Relaxed point defects in AgGaCdTe3 (C2221)

Each is one defect in a periodic cell, named by the atoms that it adds and removes. Nearby atoms may have rearranged, and its site needn't be the most stable one. Unless it was free, the lattice is the bulk crystal's, which may come from another functional.

Ag in place of one Te atom (Ag9Cd8Ga8Te23, charge -3), relaxed in r2SCAN:
48
Lattice="3.2451 9.3435 6.3617 3.2451 -9.3435 6.3617 12.9806 0 0" pbc="T T T"
Ag 12.81 1.459 1.017
Ag 6.483 1.476 1.457
Ga 3.353 -1.509 1.636
Ga 10.023 -1.3 1.86
Te 1.645 -2.982 3.023
Te 8.123 -3.095 3.098
Te 4.948 -0.141 3.177
Te 8.178 2.938 3.292
Ag 14.077 2.332 3.383
Te 11.936 0.54 3.478
Cd 13.344 4.747 4.354
Ga 3.14 1.489 4.501
Cd 6.423 4.745 4.714
Cd 3.309 -4.467 4.762
Ga 10 1.713 4.826
Cd 9.559 -4.656 4.886
Ag 6.634 -1.608 4.874
Ag 13.128 -1.548 4.937
Te 14.416 -6.207 6.064
Te 4.849 2.915 6.172
Te 8.379 0.094 6.279
Te 11.447 3.306 6.291
Te 5.068 9.296 6.335
Te 11.279 -2.977 6.447
Te 8.06 6.282 6.441
Te 14.572 6.292 6.35
Te 7.85 -6.243 6.518
Te 14.799 0.02 6.497
Te 4.854 -2.958 6.558
Cd 16.236 4.577 7.781
Ag 6.494 1.465 7.87
Ag 12.939 1.579 7.898
Cd 12.923 -4.727 7.968
Ga 9.704 -1.466 7.97
Ga 16.176 -1.503 8.025
Cd 9.669 4.56 8.08
Cd 5.68 -4.994 8.485
Te 8.075 -3.119 9.261
Te 14.58 -3.021 9.486
Te 11.265 0.028 9.554
Te 17.771 -0.014 9.568
Te 14.574 3.109 9.604
Te 8.067 2.908 9.724
Ga 16.099 1.486 11.005
Ag 6.587 -1.62 11.097
Ag 12.959 -1.493 11.171
Ga 9.813 1.55 11.199
Te 14.752 0 12.645

Ag in place of one Ga atom (Ag9Cd8Ga7Te24, charge -2), relaxed in r2SCAN:
48
Lattice="3.2451 9.3435 6.3617 3.2451 -9.3435 6.3617 12.9806 0 0" pbc="T T T"
Te 1.735 0.014 0.032
Ga 9.762 -1.482 1.526
Ag 6.486 1.437 1.584
Ag 12.98 1.589 1.585
Ga 3.212 -1.485 1.653
Te 8.193 -2.99 3.02
Te 1.638 -3.033 3.096
Te 11.242 0.014 3.146
Te 4.737 0 3.211
Te 1.681 3.087 3.233
Te 8.07 2.937 3.328
Cd 9.776 -4.582 4.744
Ag 6.515 -1.569 4.734
Ag 12.95 -1.486 4.745
Cd 12.903 4.752 4.734
Cd 3.328 -4.59 4.8
Ga 3.121 1.49 4.754
Ga 9.714 1.46 4.779
Cd 6.45 4.759 4.792
Te 8.145 -6.403 6.207
Te 4.802 2.963 6.226
Te 14.545 -6.256 6.3
Te 14.624 0.055 6.28
Te 11.292 2.966 6.263
Te 4.907 -3.025 6.404
Te 8.2 -0.026 6.359
Te 14.582 6.313 6.445
Te 11.337 -3.009 6.489
Te 8.026 6.35 6.522
Cd 6.512 -4.751 7.807
Ag 16.212 -1.455 7.949
Ag 12.996 1.528 7.943
Cd 9.737 4.596 7.949
Cd 16.224 4.555 7.95
Ga 9.738 -1.503 7.952
Ag 6.469 1.523 7.955
Cd 12.958 -4.757 8.095
Te 8.136 -3.004 9.415
Te 14.55 -3.028 9.507
Te 11.268 -0.022 9.545
Te 17.82 0.049 9.617
Te 8.174 2.969 9.632
Te 14.664 2.965 9.673
Ga 9.749 1.461 11.122
Ga 16.35 1.491 11.143
Ag 12.947 -1.569 11.177
Ag 6.513 -1.486 11.155
Te 14.733 0.005 12.687

Ag in place of one Ga atom (Ag9Cd8Ga7Te24, charge -1, atomic moments summing to 0.7 μB), relaxed in r2SCAN:
48
Lattice="3.2451 9.3435 6.3617 3.2451 -9.3435 6.3617 12.9806 0 0" pbc="T T T"
Te 1.734 0.007 0.029
Ga 9.749 -1.471 1.544
Ga 3.227 -1.476 1.641
Ag 6.484 1.461 1.579
Ag 12.982 1.579 1.583
Te 8.181 -2.998 3.036
Te 1.648 -3.017 3.091
Te 11.246 0.012 3.148
Te 4.743 0.014 3.21
Te 1.662 3.08 3.241
Te 8.089 2.945 3.322
Cd 9.773 -4.594 4.748
Ag 6.504 -1.56 4.726
Ag 12.952 -1.495 4.741
Cd 3.311 -4.604 4.778
Ga 3.141 1.514 4.75
Ga 9.714 1.455 4.775
Cd 6.451 4.748 4.789
Cd 12.911 4.746 4.763
Te 8.123 -6.386 6.216
Te 4.805 2.967 6.243
Te 14.552 -6.268 6.297
Te 14.636 0.046 6.261
Te 11.3 2.948 6.268
Te 4.876 -3.015 6.396
Te 8.196 -0.032 6.358
Te 11.339 -3.012 6.482
Te 8.038 6.338 6.515
Te 14.569 6.329 6.455
Cd 6.493 -4.738 7.836
Ga 9.735 -1.511 7.948
Ag 16.215 -1.433 7.947
Ag 12.996 1.511 7.94
Ag 6.477 1.512 7.952
Cd 9.738 4.59 7.952
Cd 16.222 4.573 7.952
Cd 12.967 -4.748 8.076
Te 8.134 -3.007 9.419
Te 14.582 -3.024 9.502
Te 11.274 -0.034 9.543
Te 17.82 0.045 9.623
Te 8.173 2.955 9.631
Te 14.661 2.959 9.658
Ga 9.75 1.457 11.129
Ga 16.332 1.499 11.143
Ag 12.96 -1.569 11.18
Ag 6.511 -1.493 11.156
Te 14.722 0.012 12.689

Cd in place of one Te atom (Ag8Cd9Ga8Te23, charge -2), relaxed in r2SCAN:
48
Lattice="3.2451 9.3435 6.3617 3.2451 -9.3435 6.3617 12.9806 0 0" pbc="T T T"
Ga 3.104 -1.211 1.47
Ga 9.718 -1.558 1.554
Ag 6.482 1.53 1.556
Ag 12.722 1.509 1.623
Te 1.745 -3.028 3.12
Te 8.164 -3.049 3.059
Te 1.755 2.834 3.095
Te 4.92 -0.066 3.233
Te 11.212 -0.106 3.213
Te 8.173 2.973 3.266
Cd 13.071 4.595 4.578
Cd 3.371 -4.648 4.669
Ga 3.38 1.43 4.703
Cd 9.795 -4.579 4.805
Ag 6.548 -1.616 4.843
Ag 12.999 -1.627 4.75
Ga 9.697 1.418 4.78
Cd 6.613 4.795 4.804
Te 11.363 2.954 6.13
Te 8.133 -6.311 6.226
Te 14.563 -6.319 6.19
Te 14.745 -0.002 6.249
Te 4.858 3.027 6.212
Te 8.215 -0.041 6.421
Te 4.872 -3.076 6.523
Te 11.329 -2.97 6.54
Te 14.491 6.133 6.509
Te 8.121 6.417 6.486
Ag 13.049 1.539 7.831
Cd 9.765 4.604 7.807
Cd 13.017 -4.751 7.944
Ga 16.243 -1.473 7.867
Cd 6.696 -4.699 8.014
Ag 6.556 1.626 7.951
Cd 16.348 4.576 8.049
Ga 9.806 -1.419 8.053
Te 14.715 -3.006 9.399
Te 17.744 0.032 9.455
Te 11.386 0.072 9.486
Te 8.163 -2.845 9.618
Te 8.298 3.033 9.57
Te 14.648 2.972 9.64
Ag 12.98 -1.561 11.062
Ga 16.23 1.454 11.114
Ag 6.142 -1.567 11.183
Ga 9.621 1.286 11.281
Cd 7.791 -0.022 12.668
Te 14.718 -0.037 12.692

Cd in place of one Te atom (Ag8Cd9Ga8Te23, charge -4), relaxed in r2SCAN:
48
Lattice="3.2451 9.3435 6.3617 3.2451 -9.3435 6.3617 12.9806 0 0" pbc="T T T"
Ag 6.564 1.473 1.493
Ga 3.34 -1.498 1.589
Ga 9.827 -0.997 2.15
Te 8.026 -3.125 3.066
Te 1.674 -2.953 3.056
Te 4.898 -0.079 3.137
Te 8.205 2.942 3.33
Te 12.017 0.72 3.372
Cd 14.084 2.809 3.598
Ga 3.108 1.514 4.555
Cd 9.644 -4.65 4.701
Cd 6.4 4.758 4.67
Ag 6.571 -1.589 4.819
Ag 13.036 -1.425 4.843
Cd 3.211 -4.469 4.861
Ga 10.071 1.706 4.862
Cd 13.264 4.889 4.995
Te 14.482 -6.327 6.196
Te 8.38 0.045 6.23
Te 4.845 2.953 6.192
Te 8.039 -6.393 6.259
Te 11.314 -3.023 6.376
Te 8.051 6.265 6.438
Te 14.796 -0.023 6.49
Te 4.851 -2.935 6.551
Te 11.26 3.267 6.561
Te 14.603 6.663 6.706
Ag 16.729 -7.494 7.407
Cd 5.643 -5.476 7.743
Ag 6.511 1.427 7.814
Cd 16.243 4.678 7.764
Ga 9.65 -1.596 7.902
Ag 12.948 1.51 7.919
Cd 12.953 -4.736 7.982
Ga 16.15 -1.543 8.065
Cd 9.43 4.53 8.228
Te 8.013 -3.279 9.135
Te 11.235 -0.102 9.456
Te 17.777 -0.035 9.54
Te 14.663 3.066 9.53
Te 14.613 -3.068 9.55
Te 7.938 2.824 9.828
Ag 6.498 -1.815 10.969
Ga 16.163 1.493 11.026
Ag 12.95 -1.508 11.145
Ga 9.814 1.4 11.101
Te 8.298 -0.225 12.531
Te 14.756 0.002 12.61

Cd in place of one Te atom (Ag8Cd9Ga8Te23, charge -3, atomic moments summing to 0.6 μB), relaxed in r2SCAN:
48
Lattice="3.2451 9.3435 6.3617 3.2451 -9.3435 6.3617 12.9806 0 0" pbc="T T T"
Ag 6.551 1.459 1.503
Ga 3.317 -1.465 1.609
Ga 10.017 -1.194 1.898
Te 8.13 -3.05 3.028
Te 1.638 -2.929 3.049
Te 4.845 -0.027 3.177
Te 8.179 2.963 3.333
Te 11.921 0.67 3.365
Cd 14.106 2.701 3.592
Ga 3.134 1.551 4.686
Cd 6.396 4.798 4.684
Cd 9.64 -4.605 4.761
Cd 3.22 -4.436 4.824
Ag 6.582 -1.559 4.756
Ag 13.043 -1.4 4.857
Ga 9.989 1.682 4.851
Cd 13.022 4.799 4.916
Te 14.457 -6.277 6.152
Te 4.894 2.955 6.232
Te 8.024 -6.359 6.3
Te 8.357 0.032 6.251
Te 11.327 -2.982 6.396
Te 4.895 -2.941 6.521
Te 14.818 -0.034 6.513
Te 8.044 6.303 6.461
Te 14.631 6.434 6.492
Te 11.252 3.199 6.553
Ag 16.58 -7.49 7.425
Cd 5.576 -5.501 7.724
Cd 16.261 4.602 7.838
Ga 9.669 -1.568 7.927
Ag 6.55 1.438 7.871
Ag 12.98 1.493 7.945
Cd 12.928 -4.739 7.972
Ga 16.22 -1.555 8.052
Cd 9.496 4.604 8.218
Te 8.04 -3.252 9.133
Te 14.599 -3.044 9.51
Te 11.241 -0.078 9.487
Te 17.791 -0.03 9.559
Te 14.628 3.054 9.591
Te 7.99 2.884 9.815
Ag 6.581 -1.749 10.957
Ga 16.157 1.471 11.045
Ga 9.818 1.438 11.117
Ag 12.951 -1.511 11.167
Te 8.282 -0.153 12.579
Te 14.77 -0.03 12.654

Cd in place of one Ga atom (Ag8Cd9Ga7Te24, charge -1), relaxed in r2SCAN:
48
Lattice="3.2451 9.3435 6.3617 3.2451 -9.3435 6.3617 12.9806 0 0" pbc="T T T"
Te 1.735 0.009 0.027
Ga 9.756 -1.483 1.542
Ga 3.22 -1.484 1.637
Ag 6.484 1.468 1.583
Ag 12.981 1.56 1.583
Te 8.183 -2.993 3.021
Te 1.634 -3.019 3.082
Te 11.243 0.012 3.148
Te 4.747 0.002 3.2
Te 1.669 3.052 3.244
Te 8.084 2.947 3.321
Ag 6.528 -1.532 4.719
Ag 12.936 -1.515 4.735
Ga 3.175 1.5 4.744
Cd 3.283 -4.604 4.761
Cd 9.756 -4.574 4.752
Ga 9.72 1.463 4.772
Cd 12.944 4.73 4.77
Cd 6.468 4.766 4.784
Te 8.132 -6.39 6.213
Te 4.815 2.974 6.227
Te 14.557 -6.286 6.288
Te 14.595 0.088 6.258
Te 11.296 2.966 6.26
Te 4.937 -3.07 6.366
Te 8.209 -0.022 6.355
Te 11.331 -3.004 6.486
Te 8.038 6.348 6.52
Te 14.58 6.321 6.455
Cd 6.529 -4.773 7.871
Ag 6.496 1.538 7.929
Cd 9.737 4.589 7.949
Cd 16.224 4.557 7.947
Cd 12.941 -4.781 8.033
Ga 9.737 -1.497 7.952
Cd 16.217 -1.476 7.952
Ag 12.974 1.545 7.975
Te 8.137 -2.997 9.42
Te 14.526 -3.073 9.54
Te 11.26 -0.018 9.548
Te 17.845 0.087 9.643
Te 8.172 2.972 9.637
Te 14.655 2.983 9.675
Ga 9.743 1.465 11.129
Ag 6.518 -1.513 11.165
Ag 12.938 -1.533 11.187
Ga 16.292 1.504 11.158
Te 14.722 0.004 12.7

Ga in place of one Te atom (Ag8Cd8Ga9Te23, charge +1, atomic moments summing to 1.2 μB), relaxed in r2SCAN:
48
Lattice="3.2451 9.3435 6.3617 3.2451 -9.3435 6.3617 12.9806 0 0" pbc="T T T"
Ag 12.925 1.387 1.473
Ga 9.726 -1.495 1.556
Ga 3.141 -1.444 1.577
Ag 6.444 1.488 1.6
Te 1.639 -3.033 3.109
Te 8.172 -3.011 3.056
Te 1.687 2.836 3.124
Te 4.778 -0.084 3.185
Te 11.263 -0.056 3.178
Te 8.143 2.974 3.261
Cd 13.052 4.676 4.648
Ga 3.268 1.416 4.747
Cd 3.315 -4.587 4.75
Cd 9.744 -4.581 4.806
Ag 6.551 -1.561 4.8
Ag 12.958 -1.585 4.797
Ga 9.741 1.49 4.752
Cd 6.529 4.752 4.775
Te 14.599 -6.37 6.211
Te 4.815 2.987 6.202
Te 11.352 3.004 6.2
Te 8.067 -6.334 6.288
Te 14.69 -0.017 6.348
Te 8.231 0.027 6.368
Te 4.863 -2.992 6.497
Te 11.309 -3.003 6.543
Te 14.572 6.308 6.456
Te 8.05 6.396 6.466
Ga 16.231 -1.48 7.938
Ag 6.512 1.597 7.933
Ag 13 1.563 7.915
Cd 9.763 4.632 7.885
Cd 13.023 -4.774 7.968
Cd 6.571 -4.676 8.028
Ga 9.764 -1.414 7.998
Cd 16.252 4.565 7.965
Te 14.663 -2.99 9.438
Te 17.757 0.047 9.507
Te 8.15 -2.829 9.589
Te 11.277 0.081 9.566
Te 8.189 3.038 9.604
Te 14.623 2.999 9.667
Ag 12.953 -1.52 11.101
Ga 16.211 1.471 11.121
Ga 9.656 1.478 11.188
Ag 6.418 -1.378 11.258
Ga 8.153 0 12.709
Te 14.69 -0.006 12.708

Ga in place of one Te atom (Ag8Cd8Ga9Te23, charge +3), loosely relaxed in r2SCAN:
48
Lattice="3.2451 9.3435 6.3617 3.2451 -9.3435 6.3617 12.9806 0 0" pbc="T T T"
Ag 12.679 1.068 1.108
Ga 3.377 -1.568 1.588
Ga 9.683 -1.497 1.569
Ag 6.629 1.594 1.552
Te 1.635 -2.892 3.046
Te 8.11 -2.948 3.082
Te 4.886 0.031 3.106
Te 11.17 0.036 3.195
Ga 14.264 0.586 3.238
Te 8.139 3.078 3.295
Cd 3.224 -4.543 4.744
Cd 6.465 4.84 4.702
Cd 9.756 -4.467 4.784
Ag 6.515 -1.455 4.816
Ag 12.989 -1.372 4.8
Ga 9.692 1.61 4.803
Ga 3.538 1.12 5.036
Cd 12.558 5.161 5.062
Te 14.547 -6.31 6.193
Te 4.807 3.046 6.196
Te 8.153 -6.314 6.267
Te 11.423 2.958 6.252
Te 4.755 -2.909 6.441
Te 8.236 0.076 6.368
Te 11.345 -2.883 6.483
Te 14.716 -0.016 6.532
Te 8.138 6.276 6.465
Te 14.586 6.376 6.489
Cd 6.863 -4.266 7.538
Cd 12.927 -4.773 7.869
Ag 6.494 1.594 7.92
Ga 9.783 -1.358 7.983
Cd 9.808 4.536 7.978
Cd 16.205 4.582 7.965
Ga 16.279 -1.491 8.109
Ag 13.027 1.598 8.071
Te 14.532 -2.964 9.363
Te 8.129 -2.792 9.492
Te 17.767 0.1 9.549
Te 11.299 0.082 9.588
Te 8.126 3.043 9.654
Te 14.634 3.089 9.7
Ag 12.95 -1.516 11.148
Ga 16.187 1.523 11.118
Ga 9.776 1.619 11.099
Ag 6.404 -1.344 11.238
Te 8.389 -0.031 12.695
Te 14.699 0 12.691

Ga in place of one Te atom (Ag8Cd8Ga9Te23, charge -3), loosely relaxed in r2SCAN:
48
Lattice="3.2451 9.3435 6.3617 3.2451 -9.3435 6.3617 12.9806 0 0" pbc="T T T"
Ga 1.365 0.02 0.028
Ga 3.01 -1.296 1.303
Ag 12.983 1.492 1.507
Ga 9.783 -1.494 1.569
Ag 6.445 1.52 1.601
Te 1.719 -3.015 3.068
Te 8.176 -2.982 3.064
Te 4.773 -0.084 3.15
Te 11.261 0.035 3.161
Te 1.714 2.947 3.205
Te 8.144 2.989 3.276
Cd 3.321 -4.609 4.705
Ag 13.002 -1.542 4.689
Ga 3.319 1.443 4.702
Cd 13.051 4.684 4.686
Cd 9.755 -4.599 4.783
Ag 6.487 -1.533 4.801
Ga 9.708 1.435 4.799
Cd 6.558 4.803 4.781
Te 8.122 -6.401 6.161
Te 11.387 2.948 6.205
Te 4.848 3.001 6.214
Te 14.55 -6.282 6.26
Te 14.734 -0.008 6.284
Te 8.176 -0.015 6.434
Te 4.875 -3.051 6.517
Te 11.313 -2.93 6.455
Te 8.121 6.34 6.509
Te 14.561 6.27 6.463
Cd 6.656 -4.807 7.927
Ga 16.256 -1.465 7.941
Ag 13.029 1.463 7.936
Cd 9.798 4.562 7.902
Cd 12.942 -4.707 7.953
Ga 9.758 -1.456 8.016
Ag 6.497 1.616 8.002
Cd 16.299 4.597 7.992
Te 14.661 -3.012 9.435
Te 8.134 -2.96 9.48
Te 11.265 0.036 9.543
Te 17.799 -0.012 9.582
Te 8.246 3.013 9.64
Te 14.67 2.972 9.641
Ag 12.947 -1.544 11.109
Ga 16.263 1.487 11.154
Ag 6.496 -1.471 11.253
Ga 9.491 1.236 11.37
Te 14.716 -0.007 12.71

Ga in place of one Te atom (Ag8Cd8Ga9Te23, charge -2, atomic moments summing to 0.5 μB), relaxed in r2SCAN:
48
Lattice="3.2451 9.3435 6.3617 3.2451 -9.3435 6.3617 12.9806 0 0" pbc="T T T"
Ga 1.826 -0.01 0.014
Ag 12.77 1.023 1.036
Ga 9.713 -1.543 1.55
Ga 3.195 -1.373 1.474
Ag 6.463 1.535 1.594
Te 1.634 2.715 3.04
Te 1.722 -3.012 3.079
Te 8.14 -3.02 3.068
Te 11.228 -0.026 3.13
Te 4.866 -0.091 3.215
Te 8.127 3.02 3.292
Cd 13.117 4.572 4.561
Cd 3.317 -4.617 4.731
Ag 12.986 -1.538 4.713
Ga 3.3 1.435 4.678
Cd 9.775 -4.544 4.808
Ga 9.714 1.456 4.755
Cd 6.493 4.842 4.779
Ag 6.536 -1.573 4.869
Te 14.506 -6.304 6.209
Te 4.821 3.004 6.198
Te 11.379 2.961 6.156
Te 8.124 -6.267 6.268
Te 14.745 -0.02 6.302
Te 8.224 0.004 6.419
Te 14.507 6.238 6.423
Te 4.868 -3.06 6.545
Te 11.317 -2.916 6.52
Te 8.141 6.324 6.506
Ga 16.243 -1.488 7.938
Ag 13.029 1.51 7.875
Cd 9.785 4.524 7.903
Cd 12.961 -4.719 7.957
Ag 6.488 1.59 7.963
Cd 16.282 4.62 7.959
Cd 6.6 -4.735 8.118
Ga 9.74 -1.438 8.074
Te 14.68 -3.019 9.44
Te 17.744 0.014 9.549
Te 11.326 0.072 9.533
Te 8.044 -2.778 9.643
Te 14.619 3.024 9.613
Te 8.232 2.985 9.651
Ag 12.961 -1.544 11.105
Ga 16.187 1.506 11.095
Ga 9.686 1.385 11.307
Ag 6.338 -1.103 11.616
Te 14.688 0.003 12.701

Ga in place of one Ag atom (Ag7Cd8Ga9Te24, charge +2), relaxed in r2SCAN:
48
Lattice="3.2451 9.3435 6.3617 3.2451 -9.3435 6.3617 12.9806 0 0" pbc="T T T"
Te 8.223 -0.016 0.015
Te 1.64 0.004 0.051
Ga 9.769 -1.549 1.491
Ag 6.493 1.521 1.588
Ga 12.985 1.479 1.587
Ga 3.218 -1.549 1.693
Te 1.617 -3.068 3.112
Te 8.196 -2.96 3.063
Te 11.346 0.009 3.124
Te 4.761 -0.012 3.167
Te 14.553 2.933 3.215
Te 8.156 2.996 3.275
Cd 6.494 4.769 4.749
Cd 3.336 -4.569 4.775
Cd 9.74 -4.575 4.787
Ag 6.511 -1.495 4.754
Ag 13.017 -1.514 4.785
Ga 3.225 1.389 4.773
Ga 9.763 1.565 4.783
Cd 12.897 4.773 4.758
Te 4.795 2.985 6.162
Te 8.076 -6.354 6.259
Te 14.661 -6.413 6.32
Te 8.272 0.003 6.305
Te 11.351 3 6.296
Te 14.668 0.015 6.399
Te 14.608 6.273 6.429
Te 4.858 -2.951 6.47
Te 11.347 -2.979 6.468
Te 8.03 6.38 6.482
Ag 6.501 1.531 7.844
Cd 6.498 -4.728 7.913
Ga 16.23 -1.472 7.948
Cd 9.742 4.648 7.95
Cd 12.987 -4.73 7.982
Ga 9.742 -1.48 7.951
Ag 12.974 1.528 8.047
Cd 16.226 4.499 7.952
Te 8.133 -2.977 9.431
Te 14.621 -2.95 9.426
Te 17.789 0.014 9.498
Te 11.205 0.002 9.601
Te 8.123 3.003 9.598
Te 14.679 2.98 9.74
Ag 6.453 -1.52 11.113
Ag 12.962 -1.503 11.15
Ga 16.25 1.384 11.13
Ga 9.705 1.564 11.117

Ga in place of one Cd atom (Ag8Cd7Ga9Te24, charge +1), relaxed in r2SCAN:
48
Lattice="3.2451 9.3435 6.3617 3.2451 -9.3435 6.3617 12.9806 0 0" pbc="T T T"
Ga 3.218 -1.477 1.559
Ga 9.77 -1.478 1.613
Ag 6.49 1.473 1.584
Ag 12.988 1.531 1.582
Te 1.574 -3.079 3.001
Te 8.14 -2.969 3.046
Te 4.727 -0.01 3.208
Te 11.266 0.023 3.188
Te 1.679 3.003 3.264
Te 8.087 2.97 3.331
Cd 9.746 -4.536 4.743
Ag 12.959 -1.553 4.743
Cd 3.231 -4.622 4.769
Ag 6.495 -1.505 4.778
Ga 3.188 1.481 4.791
Ga 9.719 1.482 4.788
Cd 12.998 4.719 4.759
Cd 6.483 4.805 4.792
Te 8.138 -6.37 6.204
Te 11.333 2.986 6.247
Te 14.554 -6.344 6.27
Te 4.735 3.089 6.347
Te 4.829 -3.016 6.446
Te 8.189 0.022 6.379
Te 14.684 -0.049 6.355
Te 11.33 -2.993 6.49
Te 14.654 6.258 6.534
Te 8.092 6.368 6.492
Cd 6.533 -4.771 7.899
Ga 9.74 -1.464 7.95
Ga 16.227 -1.527 7.947
Ag 13.027 1.549 7.941
Cd 9.744 4.574 7.947
Ga 16.23 4.621 7.948
Cd 12.944 -4.777 7.999
Ag 6.451 1.549 7.967
Te 8.147 -2.989 9.411
Te 14.642 -3.013 9.45
Te 11.286 0.02 9.524
Te 17.765 -0.049 9.543
Te 8.15 2.994 9.648
Te 14.741 3.097 9.55
Ag 12.982 -1.507 11.126
Ga 9.755 1.485 11.111
Ga 16.284 1.484 11.107
Ag 6.504 -1.555 11.153
Te 8.208 0.02 12.702
Te 14.75 -0.007 12.691

Cd in place of one Ag atom (Ag17Cd19Ga18Te54, charge +1), relaxed in r2SCAN:
108
Lattice="9.7354 -9.3435 -6.3617 9.7354 9.3435 -6.3617 9.7354 -9.3435 12.7233" pbc="T T T"
Te 17.719 -0.036 -9.517
Te 14.626 2.99 -9.434
Cd 16.237 -4.569 -7.96
Ag 12.984 -1.514 -7.956
Ag 19.488 -1.538 -7.935
Ga 16.203 1.52 -7.925
Cd 12.967 4.775 -7.948
Te 14.579 -6.355 -6.476
Te 11.33 2.986 -6.483
Te 14.708 -0.005 -6.365
Te 11.333 -2.985 -6.24
Te 17.817 -2.995 -6.243
Cd 9.738 -7.816 -4.775
Ag 16.235 -7.821 -4.77
Cd 19.47 -4.781 -4.766
Cd 13.012 -4.74 -4.802
Ga 9.737 -1.465 -4.773
Ga 16.232 -1.482 -4.765
Ag 12.982 1.525 -4.771
Cd 9.738 4.55 -4.77
Te 8.137 -2.982 -3.308
Te 14.633 -2.992 -3.293
Te 21.119 -3.005 -3.297
Te 11.383 6.334 -3.291
Te 14.519 -9.349 -3.181
Te 11.263 0.002 -3.18
Te 17.753 -0.004 -3.177
Te 17.877 -6.356 -3.059
Te 24.372 -6.352 -3.057
Te 8.141 2.986 -3.06
Te 14.63 2.984 -3.056
Te 11.416 -6.317 -3.034
Ag 16.233 -10.878 -1.578
Ga 13.001 -7.911 -1.564
Ga 19.471 -7.871 -1.59
Ga 25.936 -7.91 -1.621
Cd 16.227 -4.58 -1.592
Cd 22.712 -4.577 -1.59
Cd 9.689 -4.539 -1.569
Ag 6.486 -1.514 -1.588
Ag 12.972 -1.522 -1.59
Ag 19.468 -1.534 -1.593
Ga 3.263 1.515 -1.619
Ga 9.737 1.476 -1.587
Ga 16.225 1.471 -1.587
Cd 12.987 4.758 -1.57
Te 8.092 -6.352 -0.107
Te 14.566 -6.357 -0.123
Te 21.066 -6.354 -0.124
Te 11.324 2.987 -0.111
Te 11.452 -9.351 0.014
Te 17.95 -9.35 0.004
Te 24.423 -9.352 -0.005
Te 1.75 -0.044 -0.03
Te 8.211 -0.005 0
Te 14.695 -0.007 -0.002
Te 14.578 -12.344 0.128
Te 4.838 -2.993 0.115
Te 11.328 -3 0.113
Te 17.815 -3.002 0.114
Ga 25.94 -10.861 1.544
Cd 16.234 -14.127 1.592
Ga 12.983 -10.844 1.602
Ga 19.474 -10.833 1.592
Ag 9.738 -7.823 1.603
Ag 16.225 -7.827 1.586
Ag 22.711 -7.822 1.583
Cd 6.484 -4.773 1.612
Cd 12.97 -4.784 1.587
Cd 19.469 -4.782 1.584
Ga 3.269 -1.519 1.634
Ga 9.734 -1.488 1.59
Ga 16.216 -1.497 1.579
Ag 12.981 1.52 1.592
Te 17.876 -12.344 3.066
Te 24.37 -12.333 3.064
Te 8.142 -2.996 3.063
Te 14.626 -3.003 3.053
Te 21.12 -2.996 3.06
Te 14.507 -9.353 3.177
Te 20.996 -9.346 3.178
Te 11.258 -0.003 3.176
Te 17.752 -0.004 3.162
Te 11.388 -6.356 3.301
Te 17.878 -6.36 3.29
Cd 19.518 -13.883 4.741
Cd 16.217 -4.588 4.748
Ag 19.437 -1.539 4.749
Ag 16.227 -10.87 4.768
Ga 12.981 -7.874 4.766
Ga 19.47 -7.867 4.768
Cd 9.735 -4.579 4.768
Ag 12.97 -1.536 4.756
Te 17.791 -15.661 6.207
Te 8.082 -6.353 6.238
Te 14.575 -6.359 6.235
Te 11.452 -9.353 6.354
Te 17.943 -9.345 6.357
Te 14.571 -12.339 6.472
Te 11.327 -2.999 6.475
Te 17.823 -3.014 6.471
Ga 12.976 -10.828 7.947
Ag 9.735 -7.824 7.934
Ag 16.227 -7.82 7.949
Cd 12.99 -4.77 7.93
Cd 16.201 -14.087 7.977
Te 14.501 -9.347 9.545
Te 11.38 -6.351 9.644
